Relaxed crystal structures

CuZnAsO4 (R3), relaxed in HSE06:
{"group": "R3", "cell": {"a": 14.474, "c": 9.616}, "sites": [["Cu", "9b", 0.0226, 0.2128, 0.0842], ["Zn", "9b", 0.0206, 0.2132, 0.4117], ["As", "9b", 0.0096, 0.2079, 0.7463], ["Zn", "9b", 0.9884, 0.7923, 0.9128], ["Cu", "9b", 0.9812, 0.791, 0.5751], ["As", "9b", 0.9826, 0.7871, 0.2456], ["O", "9b", -0.0031, 0.3175, 0.7418], ["O", "9b", 0.0807, 0.2106, 0.8862], ["O", "9b", 0.0689, 0.2005, 0.5985], ["O", "9b", 0.1059, 0.2128, 0.2553], ["O", "9b", 0.9934, 0.6764, 0.25], ["O", "9b", 0.9276, 0.7946, 0.0943], ["O", "9b", 0.9115, 0.7888, 0.3837], ["O", "9b", 0.8998, 0.7856, 0.757]]}

CuZn2AlSi2O8 (R3), relaxed in HSE06:
{"group": "R3", "cell": {"a": 13.894, "c": 9.26}, "sites": [["Cu", "9b", 0.0237, 0.2055, 0.092], ["Al", "9b", 0.0169, 0.2133, 0.4243], ["Si", "9b", 0.0101, 0.2108, 0.7545], ["Zn", "9b", 0.9879, 0.7972, 0.9355], ["Zn", "9b", 0.9842, 0.7885, 0.5972], ["Si", "9b", 0.9818, 0.788, 0.2694], ["O", "9b", -0.0135, 0.3141, 0.7442], ["O", "9b", 0.0854, 0.2206, 0.8893], ["O", "9b", 0.0699, 0.2062, 0.5989], ["O", "9b", 0.1027, 0.2069, 0.2932], ["O", "9b", 0.9972, 0.6792, 0.2758], ["O", "9b", 0.9281, 0.7976, 0.1216], ["O", "9b", 0.9061, 0.7867, 0.411], ["O", "9b", 0.9037, 0.7937, 0.7626]]}

ZnAl2Te4 (Ama2), relaxed in HSE06:
{"group": "Ama2", "cell": {"a": 8.56, "b": 8.56, "c": 11.899}, "sites": [["Zn", "4a", 0, 0, 0], ["Al", "4a", 0, 0, 0.4853], ["Al", "4b", 0.25, 0.2374, 0.2421], ["Te", "4b", 0.25, 0.9833, 0.1265], ["Te", "4b", 0.25, 0.5042, 0.1218], ["Te", "8c", 0.9905, 0.7518, 0.8605]]}

ZnAl2Te4 (P-421m), relaxed in HSE06:
{"group": "P-42_1m", "cell": {"a": 12.094, "c": 11.907}, "sites": [["Zn", "8f", -0.0004, 0.2534, 0.2492], ["Al", "8f", 0.2481, 0.0001, 0.2508], ["Al", "2a", 0, 0, 0], ["Al", "2c", 0, 0.5, 0.0076], ["Al", "4e", 0.2568, 0.7568, 0.4999], ["Te", "8f", 0.132, 0.128, 0.1182], ["Te", "4e", 0.1317, 0.6317, 0.1149], ["Te", "4e", 0.6288, 0.1288, 0.1202], ["Te", "4e", 0.3831, 0.8831, 0.618], ["Te", "4e", 0.1222, 0.6222, 0.6174], ["Te", "8f", 0.3817, 0.6214, 0.3822]]}

CaZn4Al10Te20 (I-4), relaxed in HSE06:
{"group": "I-4", "cell": {"a": 13.755, "c": 11.869}, "sites": [["Ca", "2a", 0, 0, 0], ["Zn", "8g", 0.3959, 0.7988, -0.0019], ["Al", "2b", 0, 0, 0.5], ["Al", "8g", 0.4018, 0.8059, 0.4967], ["Al", "2d", 0, 0.5, 0.75], ["Al", "8g", 0.1046, 0.2032, 0.2542], ["Te", "8g", 0.1712, 0.0499, 0.1486], ["Te", "8g", 0.5476, 0.8463, 0.1292], ["Te", "8g", 0.9521, 0.647, 0.1321], ["Te", "8g", 0.3535, 0.4495, 0.1319], ["Te", "8g", 0.7595, 0.245, 0.1264]]}

LiZn6Al17Te32 (P-4), relaxed in HSE06:
{"group": "P-4", "cell": {"a": 12.132, "c": 11.862}, "sites": [["Li", "1a", 0, 0, 0], ["Zn", "2g", 0, 0.5, 0], ["Zn", "4h", 0.2487, 0.2481, 0.5001], ["Al", "1c", 0.5, 0.5, 0], ["Al", "4h", 0.2483, 0.2481, -0.0007], ["Al", "4h", 0.5033, 0.2495, 0.2523], ["Al", "4h", 0.0031, 0.2509, 0.2489], ["Al", "1b", 0, 0, 0.5], ["Al", "1d", 0.5, 0.5, 0.5], ["Al", "2g", 0, 0.5, 0.5023], ["Te", "4h", 0.1354, 0.1255, 0.1346], ["Te", "4h", 0.6288, 0.6203, 0.1308], ["Te", "4h", 0.1316, 0.6211, 0.1322], ["Te", "4h", 0.6319, 0.1217, 0.1325], ["Te", "4h", 0.3825, 0.3702, 0.6313], ["Te", "4h", 0.8812, 0.3712, 0.634], ["Te", "4h", 0.3826, 0.8718, 0.6297], ["Te", "4h", 0.8806, 0.8736, 0.633]]}

NaZn6Al17Te32 (P-4), relaxed in HSE06:
{"group": "P-4", "cell": {"a": 12.189, "c": 11.882}, "sites": [["Na", "1a", 0, 0, 0], ["Zn", "2g", 0, 0.5, -0.0005], ["Zn", "4h", 0.2488, 0.2483, 0.4996], ["Al", "1c", 0.5, 0.5, 0], ["Al", "4h", 0.2502, 0.2508, 0.0003], ["Al", "4h", 0.5037, 0.2499, 0.2525], ["Al", "4h", 0.0043, 0.2537, 0.2505], ["Al", "1b", 0, 0, 0.5], ["Al", "1d", 0.5, 0.5, 0.5], ["Al", "2g", 0, 0.5, 0.5038], ["Te", "4h", 0.1454, 0.1333, 0.1445], ["Te", "4h", 0.6269, 0.6193, 0.131], ["Te", "4h", 0.1308, 0.6219, 0.131], ["Te", "4h", 0.6316, 0.1227, 0.132], ["Te", "4h", 0.3822, 0.3704, 0.6307], ["Te", "4h", 0.8804, 0.3724, 0.634], ["Te", "4h", 0.3842, 0.8719, 0.6277], ["Te", "4h", 0.8788, 0.8754, 0.6326]]}

La2ZnO2Te2 (P-4m2), relaxed in HSEsol:
{"group": "P-4m2", "cell": {"a": 4.132, "c": 9.404}, "sites": [["La", "2g", 0, 0.5, 0.1241], ["Zn", "1d", 0, 0, 0.5], ["Te", "2g", 0, 0.5, 0.6734], ["O", "1a", 0, 0, 0], ["O", "1b", 0.5, 0.5, 0]]}

LiZn8Al21Te40 (P-4), relaxed in HSE06:
{"group": "P-4", "cell": {"a": 13.57, "c": 11.847}, "sites": [["Li", "1a", 0, 0, 0], ["Zn", "4h", 0.3975, 0.8018, 0.0007], ["Zn", "4h", 0.9017, 0.2976, 0.4993], ["Al", "1d", 0.5, 0.5, 0.5], ["Al", "4h", 0.4, 0.8015, 0.5025], ["Al", "4h", 0.9004, 0.3004, -0.0027], ["Al", "4h", 0.1029, 0.1985, 0.2474], ["Al", "4h", 0.5971, 0.7021, 0.7537], ["Al", "1b", 0, 0, 0.5], ["Al", "1c", 0.5, 0.5, 0], ["Al", "2g", 0, 0.5, 0.7503], ["Te", "4h", 0.1581, 0.0454, 0.1339], ["Te", "4h", 0.6514, 0.545, 0.6317], ["Te", "4h", 0.5513, 0.8442, 0.1321], ["Te", "4h", 0.9542, 0.6448, 0.1324], ["Te", "4h", 0.3541, 0.4425, 0.131], ["Te", "4h", 0.7549, 0.246, 0.133], ["Te", "4h", 0.0554, 0.3449, 0.6325], ["Te", "4h", 0.4532, 0.1444, 0.6321], ["Te", "4h", 0.8541, 0.947, 0.6334], ["Te", "4h", 0.2541, 0.7436, 0.6309]]}

LiZn6Al17Te32 (P2), relaxed in HSE06:
{"group": "P2", "cell": {"a": 12.12, "b": 11.877, "c": 12.118, "beta": 90}, "sites": [["Li", "1a", 0, 0.0005, 0], ["Zn", "1c", 0.5, -0.0001, 0], ["Zn", "1d", 0.5, 0, 0.5], ["Zn", "2e", 0.2497, 0.499, 0.2485], ["Zn", "2e", 0.7497, 0.501, 0.2483], ["Al", "1b", 0, 0.0005, 0.5], ["Al", "1a", 0, 0.5008, 0], ["Al", "1b", 0, 0.4984, 0.5], ["Al", "1c", 0.5, 0.5017, 0], ["Al", "1d", 0.5, 0.4992, 0.5], ["Al", "2e", 0.2511, 0.0067, 0.2482], ["Al", "2e", 0.7488, -0.0065, 0.248], ["Al", "2e", 0.2506, 0.2487, 0.0032], ["Al", "2e", 0.2503, 0.2522, 0.4966], ["Al", "2e", -0.0066, 0.7489, 0.2504], ["Al", "2e", 0.5001, 0.75, 0.2501], ["Te", "2e", 0.1232, 0.135, 0.1339], ["Te", "2e", 0.8664, 0.8653, 0.1231], ["Te", "2e", 0.1221, 0.1301, 0.6301], ["Te", "2e", 0.8702, 0.8703, 0.6214], ["Te", "2e", 0.6227, 0.1315, 0.1326], ["Te", "2e", 0.3673, 0.8685, 0.1235], ["Te", "2e", 0.6194, 0.1333, 0.6305], ["Te", "2e", 0.3696, 0.867, 0.6195], ["Te", "2e", 0.3717, 0.6308, 0.3809], ["Te", "2e", 0.1267, 0.6334, 0.1206], ["Te", "2e", 0.1165, 0.3671, 0.3696], ["Te", "2e", 0.3835, 0.369, 0.1283], ["Te", "2e", 0.8699, 0.6302, 0.3844], ["Te", "2e", 0.6287, 0.6339, 0.1175], ["Te", "2e", 0.6196, 0.3675, 0.3715], ["Te", "2e", 0.8799, 0.3683, 0.1266]]}

LiZn6Al17Te32 (P1), relaxed in HSE06:
{"group": "P1", "cell": {"a": 12.143, "b": 12.144, "c": 11.878, "alpha": 90.02, "beta": 89.99, "gamma": 90.04}, "sites": [["Li", "1a", 0.2419, 0.0044, 0.243], ["Zn", "1a", -0.001, 0.4998, -0.0009], ["Zn", "1a", 0.5051, 0.0036, -0.0047], ["Zn", "1a", 0.2441, 0.2522, 0.5047], ["Zn", "1a", 0.7525, 0.7524, 0.5004], ["Zn", "1a", 0.2505, 0.7474, 0.5036], ["Zn", "1a", 0.7523, 0.2485, 0.5006], ["Al", "1a", 0.4998, 0.5004, -0.001], ["Al", "1a", 0.2484, 0.2481, -0.0017], ["Al", "1a", 0.7537, 0.7544, 0.0003], ["Al", "1a", 0.2423, 0.7508, -0.0051], ["Al", "1a", 0.7545, 0.2475, -0.0027], ["Al", "1a", 0.5059, 0.2526, 0.248], ["Al", "1a", 0.5005, 0.7477, 0.254], ["Al", "1a", 0.2491, 0.4979, 0.7484], ["Al", "1a", 0.7505, 0.5025, 0.7484], ["Al", "1a", 0.0022, 0.2529, 0.2475], ["Al", "1a", 0.9901, 0.7468, 0.2417], ["Al", "1a", 0.2493, 0.9936, 0.7549], ["Al", "1a", 0.7503, 0.0064, 0.7543], ["Al", "1a", -0.0031, 0.0027, 0.5029], ["Al", "1a", 0.5006, 0.4998, 0.5003], ["Al", "1a", -0.0012, 0.5, 0.5032], ["Al", "1a", 0.5029, -0.0036, 0.4995], ["Te", "1a", 0.1142, 0.1274, 0.1129], ["Te", "1a", 0.8705, 0.8783, 0.1265], ["Te", "1a", 0.1204, 0.8733, 0.874], ["Te", "1a", 0.8773, 0.1302, 0.8712], ["Te", "1a", 0.6298, 0.6196, 0.1294], ["Te", "1a", 0.3701, 0.3802, 0.1303], ["Te", "1a", 0.6197, 0.371, 0.8692], ["Te", "1a", 0.3795, 0.6295, 0.8686], ["Te", "1a", 0.1313, 0.6203, 0.1316], ["Te", "1a", 0.8667, 0.3804, 0.1317], ["Te", "1a", 0.6218, 0.868, 0.8664], ["Te", "1a", 0.3791, 0.132, 0.8667], ["Te", "1a", 0.6333, 0.1226, 0.1318], ["Te", "1a", 0.3763, 0.8708, 0.1236], ["Te", "1a", 0.1222, 0.3687, 0.8669], ["Te", "1a", 0.8776, 0.6318, 0.8672], ["Te", "1a", 0.382, 0.3715, 0.6319], ["Te", "1a", 0.6184, 0.6294, 0.6309], ["Te", "1a", 0.3707, 0.617, 0.3687], ["Te", "1a", 0.6305, 0.3828, 0.369], ["Te", "1a", 0.8813, 0.3703, 0.6352], ["Te", "1a", 0.1177, 0.6291, 0.6356], ["Te", "1a", 0.377, 0.1269, 0.3733], ["Te", "1a", 0.6308, 0.8817, 0.3644], ["Te", "1a", 0.3823, 0.8713, 0.6303], ["Te", "1a", 0.6173, 0.1278, 0.6293], ["Te", "1a", 0.8706, 0.6164, 0.3707], ["Te", "1a", 0.1278, 0.3834, 0.3702], ["Te", "1a", 0.8793, 0.875, 0.6342], ["Te", "1a", 0.12, 0.1253, 0.6347], ["Te", "1a", 0.8739, 0.1204, 0.3664], ["Te", "1a", 0.1181, 0.8715, 0.374]]}
